Relaxed structures: GaSb/In0.25Al0.75As0.375Sb0.625 on GaSb(110)

Each layer is strained to the substrate's lattice, and an alloy is one quasirandom cell.

Bulk In0.25Al0.75As0.375Sb0.625, strained in its (110) plane (12 Al, 6 As, 4 In and 10 Sb atoms), relaxed in r2SCAN+rVV10:
32
Lattice="8.6394 0 0 0 12.218 0 0 0 8.5366" pbc="T T T"
As 2.126 4.435 0.966
In 4.352 5.88 1.025
In 8.614 5.939 1.027
Sb 2.129 10.832 0.997
Al 4.461 12.163 1.038
Al 8.507 0.118 1.05
As 6.521 4.34 1.06
As 6.525 10.758 1.056
In 2.061 2.976 3.14
Al 6.496 9.292 3.093
Sb 4.437 1.502 3.18
As 8.5 1.493 3.187
Al 6.582 3.077 3.221
Sb 4.453 7.58 3.24
Sb 8.512 7.59 3.244
In 2.153 9.159 3.227
Sb 6.511 10.759 5.344
Al 4.345 0.048 5.367
Al 8.585 0.218 5.357
As 6.525 4.493 5.355
Sb 2.14 4.62 5.422
Al 4.49 5.992 5.367
Al 8.491 6.031 5.363
Sb 2.108 10.874 5.413
Sb 4.368 7.69 7.421
Sb 8.594 7.694 7.415
Sb 4.353 1.599 7.496
As 8.586 1.579 7.491
Al 2.04 2.981 7.54
Al 6.583 3.074 7.458
Al 2.145 9.188 7.45
Al 6.497 9.295 7.576

A superlattice of the two layers (24 Al, 12 As, 32 Ga, 8 In and 52 Sb atoms), relaxed in r2SCAN:
128
Lattice="8.6394 0 0 0 12.218 0 0 0 34.3521" pbc="T T T"
Ga 8.634 0.112 0.936
Sb 6.499 4.589 1.043
Ga 4.32 0.039 1.09
Sb 2.138 4.574 1.095
Ga 4.316 6.096 1.087
Sb 2.144 10.743 1.064
Sb 6.492 10.757 1.067
Ga 0.001 6.125 1.152
Sb 0.002 1.556 3.183
Ga 6.479 3.078 3.216
Sb 4.315 7.679 3.213
Ga 2.151 9.226 3.239
Ga 6.485 9.213 3.231
Sb 4.316 1.555 3.253
Ga 2.159 3.083 3.266
Sb 0.002 7.685 3.266
Ga 4.322 0.035 5.408
Ga 8.636 0.03 5.364
Sb 2.161 4.622 5.412
Sb 6.477 4.615 5.382
Ga 8.636 6.144 5.406
Ga 4.321 6.156 5.382
Sb 2.162 10.729 5.405
Sb 6.476 10.722 5.405
Sb 8.637 1.56 7.539
Sb 4.321 7.673 7.55
Sb 4.321 1.563 7.562
Ga 2.159 3.088 7.568
Ga 6.479 3.092 7.556
Sb 8.637 7.672 7.558
Ga 2.158 9.197 7.558
Ga 6.481 9.202 7.572
Ga 4.322 0.04 9.722
Ga 8.637 0.047 9.724
Sb 2.158 4.615 9.73
Sb 6.481 4.61 9.731
Ga 4.322 6.138 9.702
Ga 8.637 6.139 9.702
Sb 2.159 10.734 9.71
Sb 6.481 10.728 9.741
Sb 0.002 7.665 11.848
Sb 0.003 1.574 11.899
Sb 4.319 1.578 11.872
Ga 2.161 3.107 11.907
Ga 6.48 3.101 11.919
Sb 4.318 7.666 11.856
Ga 2.158 9.196 11.857
Ga 6.481 9.192 11.905
Ga 4.321 0.046 14.015
Ga 8.637 6.145 13.999
Ga 4.324 6.162 14.025
Sb 2.165 10.732 14.007
Ga 0.003 0.038 14.062
Sb 2.164 4.61 14.092
Sb 6.478 4.621 14.103
Sb 6.478 10.741 14.062
Sb 8.625 7.718 16.107
Sb 4.344 1.519 16.201
Ga 2.159 3.032 16.247
Sb 4.34 7.717 16.161
Ga 2.154 9.218 16.167
Sb 8.619 1.516 16.27
Ga 6.485 3.062 16.272
Ga 6.493 9.276 16.273
As 2.149 4.449 18.237
In 8.611 5.925 18.244
In 4.359 5.896 18.305
Sb 2.14 10.779 18.291
Al 4.464 12.114 18.316
As 6.505 4.343 18.389
As 6.506 10.682 18.35
Al 8.499 12.212 18.489
Sb 4.437 1.471 20.446
In 2.061 2.949 20.394
Al 6.489 9.244 20.387
As 8.499 1.467 20.532
Al 6.577 3.051 20.526
Sb 8.506 7.542 20.504
In 2.156 9.097 20.512
Sb 4.459 7.543 20.553
Al 4.342 0.014 22.637
Al 8.491 5.992 22.637
Sb 6.514 10.731 22.623
Al 8.588 0.189 22.677
As 6.525 4.458 22.653
Sb 2.137 4.579 22.69
Al 4.488 5.944 22.663
Sb 2.106 10.836 22.687
Al 6.582 3.038 24.744
Sb 4.365 7.653 24.707
Sb 8.595 7.655 24.694
Al 2.146 9.154 24.728
As 8.588 1.549 24.791
Sb 4.351 1.561 24.773
Al 2.04 2.949 24.812
Al 6.495 9.255 24.842
As 2.126 4.405 26.773
As 6.523 10.72 26.849
Sb 2.128 10.788 26.819
Al 8.508 0.072 26.857
As 6.519 4.318 26.865
In 4.347 5.855 26.859
In 8.616 5.917 26.865
Al 4.459 12.122 26.851
In 2.063 2.92 28.927
Al 6.495 9.267 28.885
Sb 4.441 1.447 29.005
As 8.497 1.447 28.975
Al 6.58 3.032 28.996
Sb 4.457 7.558 29.079
Sb 8.508 7.569 29.095
In 2.155 9.133 29.066
Al 8.59 0.185 31.14
As 6.526 4.462 31.097
Sb 6.518 10.718 31.131
Al 4.349 0.005 31.21
Sb 2.139 4.595 31.175
Al 4.486 5.941 31.186
Al 8.494 5.992 31.21
Sb 2.107 10.838 31.265
As 8.609 1.586 33.222
Al 6.589 3.066 33.18
Sb 4.338 1.603 33.314
Al 2.039 2.987 33.29
Sb 4.341 7.599 33.273
Sb 8.618 7.599 33.326
Al 2.15 9.138 33.291
Al 6.487 9.164 33.29
